Relaxed structures: Fm-3m Ag(110) on R-3m RbLuSe2(0001)

5 cells of Ag(110) on 4 of RbLuSe2(0001), with [001] along [11-20]; the film is strained by +0.7% and −1.3% in the plane and +0.2% along its normal. The learned potential PET-MAD placed the film on the substrate, for up to three pairs of terminations. DFT then relaxed up to 6 Å on each side of the interface, with the rest of the substrate held and the rest of the film rigid, and the same atoms of each slab alone.

The interface (Ag40Lu12Rb12Se24), relaxed in r2SCAN+rVV10:
88
Lattice="-2.0555 3.5602 0 -12.3329 -7.1204 0 0 0 50.4" pbc="T T F"
Rb -10.302 -3.575 7.355
Rb -4.135 -0.015 7.355
Se -12.352 -4.754 9.486
Se -8.21 -4.737 9.483
Se -6.185 -1.193 9.486
Se -2.044 -1.177 9.483
Lu -10.3 -5.943 11.026
Lu -8.209 -2.365 11.019
Lu -4.134 -2.383 11.026
Lu -2.043 1.195 11.019
Se -10.274 -3.555 12.568
Se -6.173 -3.561 12.572
Se -4.108 0.005 12.568
Se -0.006 -0.001 12.572
Rb -12.333 -4.747 14.928
Rb -8.222 -4.747 14.928
Rb -6.166 -1.187 14.928
Rb -2.056 -1.187 14.928
Se -10.277 -5.934 17.348
Se -8.222 -2.373 17.348
Se -4.111 -2.373 17.348
Se -2.055 1.187 17.348
Lu -10.277 -3.56 18.873
Lu -6.166 -3.56 18.873
Lu -4.111 0 18.873
Lu 0 0 18.873
Se -12.333 -4.747 20.398
Se -8.222 -4.747 20.398
Se -6.166 -1.187 20.398
Se -2.056 -1.187 20.398
Rb -10.277 -5.934 22.818
Rb -8.222 -2.373 22.818
Rb -4.111 -2.373 22.818
Rb -2.055 1.187 22.818
Se -12.329 -7.115 25.214
Se -10.283 -3.561 25.221
Se -6.166 -3.557 25.194
Se -4.109 0.004 25.218
Lu -8.208 -4.736 26.748
Lu -6.187 -1.195 26.738
Lu -12.354 -4.756 26.762
Lu -2.039 -1.174 26.757
Se -10.293 -5.938 28.241
Se -8.208 -2.362 28.241
Se -4.137 -2.384 28.224
Se -2.049 1.193 28.26
Rb -10.264 -3.545 30.441
Rb -4.15 -0.015 30.435
Ag -0.301 -0.154 33.048
Ag -7.694 -4.423 33.114
Ag -5.224 -2.997 33.074
Ag -10.172 -5.854 33.163
Ag -2.757 -1.574 33.202
Ag -12.432 -4.785 34.424
Ag -9.953 -3.353 34.438
Ag -7.487 -1.93 34.414
Ag -5.035 -0.514 34.44
Ag -2.544 0.924 34.434
Ag -5.232 -3.001 35.938
Ag -0.295 -0.151 35.93
Ag -10.163 -5.848 35.973
Ag -7.694 -4.422 35.953
Ag -2.762 -1.575 35.991
Ag -12.426 -4.781 37.369
Ag -9.955 -3.354 37.373
Ag -7.489 -1.931 37.365
Ag -5.029 -0.51 37.374
Ag -2.552 0.92 37.373
Ag -10.162 -5.847 38.844
Ag -7.695 -4.423 38.844
Ag -5.229 -2.999 38.844
Ag -2.762 -1.575 38.844
Ag -0.296 -0.151 38.844
Ag -12.42 -4.777 40.268
Ag -9.953 -3.352 40.268
Ag -7.486 -1.928 40.268
Ag -5.02 -0.504 40.268
Ag -2.553 0.92 40.268
Ag -10.162 -5.846 41.769
Ag -7.695 -4.421 41.769
Ag -5.228 -2.997 41.769
Ag -2.762 -1.573 41.769
Ag -0.295 -0.149 41.769
Ag -12.424 -4.777 43.093
Ag -9.957 -3.353 43.093
Ag -7.491 -1.929 43.093
Ag -5.024 -0.505 43.093
Ag -2.558 0.919 43.093

The strained slab of Fm-3m Ag(110) alone (Ag40), relaxed in r2SCAN+rVV10:
40
Lattice="-2.0555 3.5602 0 -12.3329 -7.1204 0 0 0 23.04" pbc="T T F"
Ag -10.165 -5.843 6.547
Ag -7.698 -4.418 6.547
Ag -5.231 -2.994 6.547
Ag -2.765 -1.57 6.548
Ag -0.298 -0.146 6.546
Ag -12.425 -4.775 7.872
Ag -9.959 -3.352 7.874
Ag -7.492 -1.927 7.872
Ag -5.026 -0.503 7.873
Ag -2.559 0.921 7.873
Ag -10.167 -5.845 9.376
Ag -7.7 -4.421 9.376
Ag -5.233 -2.997 9.376
Ag -2.767 -1.573 9.377
Ag -0.3 -0.15 9.376
Ag -12.427 -4.779 10.796
Ag -9.961 -3.354 10.798
Ag -7.494 -1.93 10.796
Ag -5.028 -0.506 10.798
Ag -2.561 0.917 10.797
Ag -10.166 -5.847 12.245
Ag -7.7 -4.423 12.245
Ag -5.233 -2.999 12.245
Ag -2.767 -1.575 12.245
Ag -0.3 -0.151 12.245
Ag -12.424 -4.777 13.669
Ag -9.957 -3.352 13.669
Ag -7.491 -1.928 13.669
Ag -5.024 -0.504 13.669
Ag -2.558 0.92 13.669
Ag -10.166 -5.846 15.17
Ag -7.699 -4.421 15.17
Ag -5.233 -2.997 15.17
Ag -2.766 -1.573 15.17
Ag -0.3 -0.149 15.17
Ag -12.428 -4.777 16.494
Ag -9.962 -3.353 16.494
Ag -7.495 -1.929 16.494
Ag -5.029 -0.505 16.494
Ag -2.562 0.919 16.494
